Relaxed structures: amorphous As10Ge9Se81

A learned potential made each cell by melting and quenching, and DFT then relaxed it at 0 K.

A cell of the glass, with its volume free (As10Ge9Se81), relaxed in r2SCAN+rVV10:
100
Lattice="14.6078 0 0 0 14.6078 0 0 0 14.6078" pbc="T T T"
Se 1.88 11.664 0.271
Ge 10.284 11.733 0.356
Se 7.111 5.741 0.719
As 6.447 3.423 0.867
Se 0.925 2.015 1.076
Se 4.085 14.521 1.085
Ge 3.295 2.211 1.211
Se 6.868 11.307 1.344
Se 8.506 12.999 1.396
Se 1.902 7.097 1.908
Se 11.687 10.764 2.007
Se 13.166 7.722 2.149
Se 13.447 14.24 2.358
Se 2.479 12.075 2.505
Se 5.338 8.466 2.667
Se 13.302 5.455 2.797
Se 4.03 6.497 2.756
Se 10.077 2.373 2.998
Se 10.156 9.252 2.962
Ge 0.364 1.198 3.299
Se 3.293 3.386 3.292
Se 6.173 0.508 3.584
Se 0.524 11.378 3.673
Se 11.238 5.498 3.894
Se 6.829 4.273 4.253
Se 12.134 13.784 4.273
Ge 5.182 2.531 4.392
As 13.005 8.709 4.369
As 4.003 9.454 4.399
Se 13.628 2.787 4.482
Se 8.849 10.474 4.453
Se 5.078 11.677 4.474
Ge 11.643 1.473 4.559
Ge 8.539 2.751 4.78
Se 1.894 0.258 4.875
Se 7.718 0.592 5.377
Se 0.469 8.039 5.414
Se 11.888 6.936 5.617
As 1.281 10.268 5.672
Se 6.915 7.677 6.119
Se 6.595 11.447 6.239
Se 1.277 4.183 6.34
Ge 2.358 2.025 6.492
Se 3.047 5.735 6.527
Se 4.709 8.504 6.499
Se 9.962 10.323 6.548
Se 13.867 11.43 6.538
Se 4.703 2.276 6.69
Se 9.578 3.599 6.736
Se 10.737 1.545 6.801
Se 10.133 12.681 7.026
Se 3.498 13.063 7.348
As 5.897 13.306 7.581
Se 7.046 6.157 7.868
Se 13.187 10.05 8.26
Se 1.765 1.411 8.726
Se 12.813 0.638 8.818
As 3.376 5.318 8.926
Se 10.093 7.88 9.034
Se 7.082 1.314 9.086
Se 12.93 3.078 9.321
Se 10.925 12.419 9.281
As 0.632 12.877 9.313
As 3.55 14.491 9.305
Se 1.138 5.778 9.741
Se 7.898 7.487 9.669
Se 6.413 12.213 9.67
Se 4.135 7.451 9.825
Se 0.1 10.644 10.045
Se 11.52 6.266 10.125
Se 7.056 3.331 10.241
Se 10.269 14.413 10.332
Se 9.36 3.703 10.655
Se 13.822 14.279 10.673
Ge 6.812 14.272 10.829
Se 2.443 13.047 10.878
As 2.063 7.588 11.072
Se 13.15 7.585 11.066
Se 13.989 3.118 11.34
Se 8.761 13.94 12.115
Se 4.99 0.425 12.167
Se 4.081 10.228 12.302
Se 12.919 11.777 12.421
Se 12.368 2.015 12.744
Ge 9.021 4.315 12.938
Se 3.175 6.407 12.908
Se 6.109 9.199 12.872
Se 7.394 6.043 13.017
Se 12.363 8.117 13.295
Se 9.342 10.148 13.498
As 7.176 11.241 13.544
Se 13.757 9.936 13.632
Se 10.968 5.269 13.915
Se 11.817 13.252 13.985
Se 8.124 2.442 14.065
Se 4.402 3.451 14.133
Se 2.689 9.591 14.1
Se 5.954 0.104 14.343
Se 1.557 5.859 14.517
Se 12.205 3.38 14.6

A cell of the glass, with its volume free (As10Ge9Se81), relaxed in r2SCAN+rVV10:
100
Lattice="14.4912 0 0 0 14.4912 0 0 0 14.4912" pbc="T T T"
Se 11.767 1.701 0.158
Se 14.25 6.533 0.163
Se 2.936 7.983 0.514
Se 8.775 8.912 0.558
Se 13.976 1.814 0.947
Se 5.997 4.828 1.252
Se 1.599 9.792 1.339
Se 2.968 11.712 1.331
Se 10.898 14.374 1.345
Ge 8.262 10.994 1.404
Se 13.618 11.783 1.409
Ge 11.662 10.392 1.483
Se 7.843 3.547 1.86
Se 5.95 0.669 2.104
Se 2.888 6.312 2.135
Se 9.067 5.587 2.294
Se 13.975 7.459 2.376
Se 11.788 8.214 2.499
Se 2.567 0.971 2.576
Se 1.927 3.242 2.749
Se 6.265 11.089 2.744
As 13.994 3.328 2.826
Se 10.09 11.568 2.841
Se 9.775 1.039 3.141
Se 11.127 4.853 3.079
Se 7.813 14.274 3.309
Se 13.458 12.78 3.542
As 4.722 6.837 3.644
As 4.521 1.161 3.987
Se 5.189 4.58 4.358
Se 13.09 1.78 4.457
Se 7.042 10.032 4.675
Se 0.657 11.69 4.712
Se 4.369 13.37 4.815
Se 8.517 3.043 5.322
Ge 10.545 4.315 5.321
Se 14.277 9.643 5.486
Se 3.392 7.103 5.671
Se 9.233 12.988 5.843
Se 1.791 3.683 5.974
Se 12.54 3.302 6.191
As 3.911 4.864 6.407
Se 7.387 11.685 6.357
Se 3.062 13.978 6.645
Se 9.649 5.998 6.727
Se 11.232 11.941 6.749
Se 3.019 10.271 6.807
Se 6.079 7.988 7.229
Se 12.329 13.888 7.235
Se 6.612 0.93 7.316
Se 11.452 7.416 7.284
As 8.838 1.931 7.429
Se 13.86 9.942 7.792
Se 4.945 9.949 8.067
Se 1.115 3.854 8.237
Se 13.04 5.946 8.154
Se 8.069 8.71 8.272
Ge 1.587 9.323 8.465
Se 0.812 1.465 8.562
Se 2.113 6.993 8.583
Se 4.32 13.425 8.604
Se 8.087 3.619 9.054
Ge 6.349 2.081 9.383
Se 11.746 14.471 9.496
Se 4.087 2.803 9.613
As 9.533 13.602 9.56
Se 2.448 12.964 9.816
Se 8.262 7.069 9.951
Ge 12.657 5.629 10.514
Se 2.237 10.215 10.598
Se 12.292 11.114 10.58
Se 9.979 11.359 10.555
Se 0.094 1.294 10.741
Se 6.566 11.565 10.779
Ge 1.728 6.641 10.916
Se 11.435 3.658 11.076
Se 6.726 0.553 11.223
Se 9.05 0.582 11.428
Se 0.278 4.848 11.384
As 6.049 9.234 11.417
Se 11.855 7.528 11.654
As 2.258 0.82 11.81
Ge 4.186 3.853 11.788
Se 0.819 8.661 11.785
Se 3.852 6.213 11.915
Se 8.225 8.343 11.955
Se 9.679 4.636 12.312
Se 6.477 3.658 12.456
Se 12.91 11.527 12.807
Ge 6.23 12.028 13.095
Se 2.663 2.779 13.239
As 10.737 6.449 13.496
As 2.744 12.155 13.475
Se 4.568 13.705 13.453
Se 1.12 13.999 13.47
Se 6.72 5.678 13.632
Se 5.318 9.906 13.639
Se 10.958 10.188 13.731
Se 8.134 12.771 14.269
Se 12.489 5.053 14.438

A cell of the glass, with its volume free (As10Ge9Se81), relaxed in r2SCAN+rVV10:
100
Lattice="14.4298 0 0 0 14.4298 0 0 0 14.4298" pbc="T T T"
Ge 12.836 4.619 0.214
Se 14.196 9.408 0.324
Se 9.022 13.767 0.35
As 0.831 2.68 0.598
Se 8.55 4.561 0.676
Ge 12.045 10.131 0.989
Se 10.282 1.159 1.264
Se 3.733 4.795 1.291
Se 11.847 6.419 1.366
Se 12.134 12.472 1.402
Se 7.331 8.347 1.483
Se 3.988 0.879 1.574
Se 2.363 6.551 1.931
Se 1.256 13.125 1.939
Se 13.332 3.142 1.991
Se 5.78 11.553 2.175
Se 7.827 10.384 2.506
As 5.608 2.211 2.735
Se 6.86 6.774 3.141
Se 0.761 11.154 3.161
Se 3.731 7.858 3.322
Se 11.706 9.501 3.25
Se 7.204 0.467 3.402
Se 9.118 6.157 3.483
As 2.802 14.281 3.453
As 12.779 11.652 3.636
Se 1.635 1.952 4.012
Se 5.875 13.09 4.014
Se 9.831 12.872 4.216
Se 12.898 0.618 4.331
Se 0.444 8.226 4.836
Se 4.608 2.516 4.919
Se 3.751 6.168 5.027
Se 13.107 6.728 5.19
Ge 0.365 0.854 5.735
Ge 11.195 14.153 5.702
Se 6.867 2.759 5.796
Se 9.481 6.528 5.785
Se 3.855 10.645 5.866
Se 14.314 4.855 6.009
Se 8.534 12.027 5.99
Se 14.174 10.007 6.218
Se 1.528 13.243 6.192
Se 8.389 8.442 6.52
Se 9.974 1.412 6.847
Se 4.734 7.284 6.823
Se 9.862 10.304 6.869
Se 5.302 13.987 6.995
Se 6.606 4.715 7.069
Se 3.123 8.928 7.288
Se 12.007 12.888 7.542
Se 1.418 5.621 7.612
Ge 4.877 11.753 7.703
Se 0.367 1.917 7.849
As 3.011 14.303 7.838
As 4.907 3.431 8.297
Se 14.071 9.138 8.425
Se 11.147 6.618 8.48
Ge 10.651 0.063 8.693
As 12.732 2.959 8.667
Se 6.588 10.47 8.686
Se 11.815 8.884 8.955
Se 3.172 12.343 9.268
Se 0.248 5.904 9.62
Se 6.477 2.216 9.675
Se 7.39 6.612 9.8
Se 8.798 13.503 9.806
Se 4.229 4.865 10.087
Se 11.885 1.34 10.249
Se 9.685 6.115 10.219
Se 14.188 3.753 10.429
Se 9.891 11.637 10.638
As 5.336 9.837 10.703
Se 1.319 8.832 11.278
As 5.971 3.802 11.448
Se 13.304 11.306 11.398
Se 7.009 8.245 11.498
Se 4.434 0.34 11.592
Se 6.34 11.856 11.786
Se 1.057 0.656 12.029
Se 12.494 7.112 12.081
Se 8.491 1.756 12.339
Se 11.471 12.427 12.273
Ge 13.778 9.139 12.441
Se 2.332 11.71 12.462
Se 11.591 3.728 12.82
Se 3.264 7.127 12.775
Se 4.576 2.359 12.86
As 2.805 13.966 13.224
Se 8.755 6.101 13.369
Se 4.545 9.02 13.561
Se 14.002 1 13.801
Se 0.593 4.786 13.775
Se 4.915 5.693 13.816
Ge 10.867 7.254 13.813
Se 6.887 11.361 13.913
Se 7.225 0.603 13.966
Ge 9.788 2.815 14.031
Se 10.267 9.542 13.97
Se 3.022 10.562 14.398

A cell of the glass, with its volume free (As10Ge9Se81), relaxed in r2SCAN+rVV10:
100
Lattice="14.4583 0 0 0 14.4583 0 0 0 14.4583" pbc="T T T"
Se 2.018 0.332 0.117
Se 7.472 11.68 0.147
Se 12.942 3.846 0.26
Se 11.665 10.944 0.296
Ge 2.953 7.561 0.359
Se 14.049 10.434 0.398
Se 3.033 4.182 0.563
Ge 11.172 8.659 0.624
Se 8.791 8.525 0.86
Se 5.095 3.158 1.092
Se 5.408 12.09 1.233
Se 2.613 9.704 1.352
As 0.896 1.968 1.496
Se 8.834 6.444 2.033
Se 2.811 5.952 2.125
As 6.412 6.305 2.221
Se 9.921 2.72 2.361
Se 11.961 3.869 2.404
Se 13.906 0.242 2.459
Se 12.152 7.731 2.59
Se 1.035 12.994 2.569
Se 10.337 0.444 2.758
Se 5.738 8.553 2.913
Ge 4.448 2.494 3.284
Se 2.093 2.188 3.631
Se 8.599 11.174 3.635
Se 1.019 8.535 3.763
Se 5.74 0.589 3.92
Se 11.764 9.452 4.153
Se 3.544 11.558 4.191
Se 6.834 5.125 4.271
As 2.486 13.718 4.477
Se 14.292 5.213 4.624
Se 9.511 9.256 4.723
Se 4.723 4.289 4.852
Ge 10.749 0.597 5.106
Se 6.265 8.838 5.17
Ge 1.853 10.242 5.174
Se 7.336 12.164 5.325
Se 10.686 5.766 5.504
As 1.224 6.949 5.602
Se 12.564 1.991 5.686
Se 14.371 11.49 5.746
Se 4.528 0.318 5.878
As 4.249 7.714 5.857
Se 11.145 12.834 5.9
Se 8.834 1.156 6.445
Ge 12.885 5.834 6.424
Se 1.056 13.399 6.427
Ge 8.965 13.243 6.735
Se 9.675 4.311 7.049
Se 13.989 7.814 7.107
Se 2.803 9.259 7.099
Ge 11.569 2.948 7.627
Se 5.052 6.808 7.932
Se 5.598 11.462 8.064
Se 6.363 3.622 8.152
Se 7.141 9.706 8.213
Se 11.097 9.98 8.247
Se 13.257 4.437 8.3
Se 3.189 5.391 8.338
Se 5.967 1.348 8.498
Se 8.916 7.13 8.886
Se 8.828 13.037 9.107
Se 11.105 7.853 9.274
Ge 9.076 10.705 9.305
Se 10.827 1.603 9.447
Se 3.764 1.78 9.398
Se 13.052 12.97 9.42
Se 2.776 14.176 9.482
Se 0.628 11.489 9.558
Se 1.738 6.631 9.694
Se 4.282 11.074 10.004
Se 6.384 4.594 10.304
Se 14.186 1.829 10.497
As 8.774 4.578 10.868
As 7.685 8.012 10.862
Se 0.096 9.929 11.104
Se 4.228 13.091 11.133
Se 11.857 12.376 11.239
Se 12.007 4.771 11.389
As 12.005 2.284 11.47
Se 9.091 9.878 11.542
As 2.983 6.044 11.667
Se 4.33 8.039 11.689
Se 1.001 3.113 12.013
Se 6.639 1.957 12.092
Se 8.388 6.329 12.492
Se 8.838 2.804 12.603
Se 6.969 12.776 12.592
Se 2.742 1.762 12.837
Se 0.559 11.381 13.008
Se 12.258 13.916 13.131
Se 1.306 6.871 13.223
Se 12.194 7.422 13.324
As 11.238 5.224 13.649
Se 6.211 0.344 13.664
Se 5.124 7.391 13.812
Se 10.133 14.093 13.861
Se 3.649 11.259 14.36

A cell of the glass, with its volume free (As10Ge9Se81), relaxed in r2SCAN+rVV10:
100
Lattice="14.4209 0 0 0 14.4209 0 0 0 14.4209" pbc="T T T"
Se 8.009 4.485 0.068
Se 5.422 7.775 0.107
Se 0.182 10.565 0.398
Se 9.164 8.795 0.467
Se 6.031 1.056 0.875
Se 2.437 2.443 0.869
Se 0.585 14.249 0.936
Se 9.51 2.945 1.059
Se 3.421 7.254 1.234
Se 7.537 10.27 1.422
Se 2.21 11.03 1.689
Se 9.702 13.495 1.668
Se 9.481 6.976 1.758
Se 0.873 3.878 1.885
Se 11.144 10.62 2.687
Se 4.912 12.614 2.744
As 5.56 4.471 2.791
As 1.159 12.825 2.844
Se 10.344 4.049 2.938
Se 11.7 14.27 2.899
Se 4.054 6.307 3.289
Se 12.255 7.164 3.425
Ge 8.87 10.602 3.377
Se 7.72 1.733 3.463
Se 3.198 13.924 3.678
Se 4.233 2.747 3.889
Se 1.246 4.377 4.181
Se 14.165 9.967 4.34
Se 7.027 5.283 4.511
As 11.846 9.297 4.538
Se 8.056 12.548 4.472
As 8.704 3.548 4.697
Se 5.887 11.61 4.673
Se 8.636 8.714 4.84
Se 5.921 1.487 4.959
Se 11.144 14.065 5.121
Se 0.563 0.972 5.153
As 13.912 3.161 5.343
Se 13.095 6.286 5.507
Se 2.867 11.115 5.729
Se 4.822 7.951 6.116
As 14.003 11.622 6.09
Se 11.572 11.948 6.185
Se 9.573 6.027 6.576
Se 2.817 8.997 6.776
Se 7.961 9.851 6.834
Se 11.591 7.108 7.097
Se 4.002 4.205 7.154
Se 14.4 0.257 7.329
Se 3.558 1.915 7.34
Se 0.261 4.013 7.504
Se 10.854 2.371 7.638
Se 14.132 9.759 7.635
Se 3.133 12.565 7.616
Se 6.531 8.217 7.706
Se 6.825 13.512 7.766
Se 7.384 3.287 7.885
Ge 9.515 4.255 8.174
Ge 1.328 2.011 8.254
Se 5.199 11.947 8.476
As 5.673 4.68 8.868
Se 3.005 6.719 9.549
Se 10.768 13.698 9.521
Se 10.907 9.873 9.643
Se 7.024 0.329 9.748
Se 0.275 10.629 9.763
As 10.345 1.639 9.908
Se 8.485 6.862 9.989
Se 13.332 7.116 10.209
Se 10.161 5.141 10.259
Se 0.312 13.834 10.29
Se 4.815 2.991 10.378
Se 12.474 2.608 10.532
Se 1.487 1.502 10.574
Ge 8.737 13.421 10.736
Ge 12.928 9.393 10.832
Se 1.991 5.052 10.869
Se 7.862 11.247 10.87
Se 4.805 9.897 11.133
Ge 3.738 7.837 11.52
Se 6.735 2.952 11.739
As 9.861 10.058 11.768
Ge 0.457 6.597 11.881
Se 8.653 7.886 12.055
Se 13.331 13.554 12.147
Se 2.475 12.456 12.176
Se 5.324 6.383 12.63
Se 9.091 0.246 12.783
Se 1.811 8.352 12.798
Se 12.464 2.593 12.888
Se 5.852 12.683 13.023
Se 12.477 9.646 13.083
As 4.118 10.984 13.213
Se 11.955 4.816 13.444
Ge 0.586 12.6 13.632
Se 14.021 5.778 13.934
Se 10.463 13.07 13.931
Ge 6.01 3.093 14.028
Se 3.802 4.053 14.126
Se 4.407 14.31 14.06

A cell of the glass, with its volume free (As10Ge9Se81), relaxed in r2SCAN+rVV10:
100
Lattice="14.5225 0 0 0 14.5225 0 0 0 14.5225" pbc="T T T"
Se 5.927 9.037 0.198
Se 2.311 12.282 0.496
Se 1.617 3.323 0.584
As 13.347 8.057 0.726
Se 2.733 1.288 0.755
Se 10.317 4.546 0.827
Se 11.122 13.745 0.809
Se 3.102 5.071 1.191
Se 7.108 5.622 1.323
Se 13.936 5.85 1.463
As 10.302 11.513 1.541
Se 13.231 13.038 1.473
Se 11.386 8.319 2.164
Se 12.862 2.272 2.445
Se 3.105 9.222 2.433
Se 8.032 11.441 2.382
As 3.627 11.58 2.391
Se 8.463 1.12 2.504
Se 5.334 8.538 2.458
Ge 10.98 3.637 2.919
As 6.154 0.836 3.08
Se 8.331 6.603 3.114
Se 0.547 6.904 3.237
Se 2.495 5.506 3.389
Se 1.809 12.468 3.744
Se 13.327 13.522 3.847
Se 12.021 9.737 3.893
Se 5.38 4.19 4.103
Se 9.287 2.565 4.208
Se 10.977 13.539 4.206
Se 11.533 5.233 4.611
Se 8.106 12.363 4.591
Se 6.019 13.358 4.614
Se 2.829 14.42 4.6
Se 13.434 2.099 4.727
Ge 6.914 5.865 4.88
Se 5.875 2.106 5.078
Se 13.71 4.409 5.066
Se 5.25 7.447 5.51
Se 6.679 9.332 5.523
Se 12.636 8.501 5.842
Se 2.044 8.208 6.038
Se 11.066 12.591 6.337
Se 0.132 9.526 6.429
Se 8.69 5.872 6.5
Ge 2.563 14.055 6.977
Se 2.251 4.658 7.104
Se 2.771 11.703 7.328
Se 0.581 0.709 7.54
As 9.003 2.746 7.824
Se 4.442 4.093 7.837
Ge 7.166 9.005 7.827
Se 11.424 14.399 7.802
Se 11.308 3.35 7.915
Se 4.576 0.396 7.966
Se 2.029 6.813 7.978
Se 6.987 12.289 8.3
Se 7.629 6.736 8.409
Se 8.692 10.698 8.511
Se 9.354 0.493 8.704
Se 11.086 5.6 8.705
Se 13.34 6.167 8.771
Se 13.725 11.857 8.928
Se 5.197 9.141 9.149
Se 4.058 2.271 9.261
Ge 1.515 11.567 9.37
Ge 14.452 14.05 9.529
As 5.352 11.427 9.881
Se 8.175 3.572 10.009
Se 2.125 9.504 10.338
Se 0.91 3.595 10.549
Se 10.746 9.36 10.734
Se 12.882 0.786 10.767
Se 1.871 13.45 10.772
Se 14.256 5.607 10.879
Se 6.421 0.093 10.963
Se 10.049 3.827 11.3
Se 9.859 13.163 11.483
Se 6.79 10.773 11.71
Se 3.283 6.752 11.758
As 12.87 8.925 11.82
Se 14.51 1.99 11.976
Ge 7.583 12.951 12.2
Se 7.18 6.78 12.326
Ge 10.608 11.104 12.355
Se 4.68 3.993 12.574
As 1.581 10.032 12.621
Se 10.345 1.935 12.815
Se 12.876 11.06 13.011
Se 3.48 0.727 13.115
Ge 5.857 0.869 13.156
As 5.043 6.25 13.335
Se 1.852 7.73 13.342
Se 3.534 11.285 13.274
Se 11.932 7.373 13.449
Se 6.592 3.047 13.661
Se 11.803 3.285 13.998
Se 9.142 10.534 14.128
Se 7.035 13.744 14.406
As 7.854 7.518 14.504
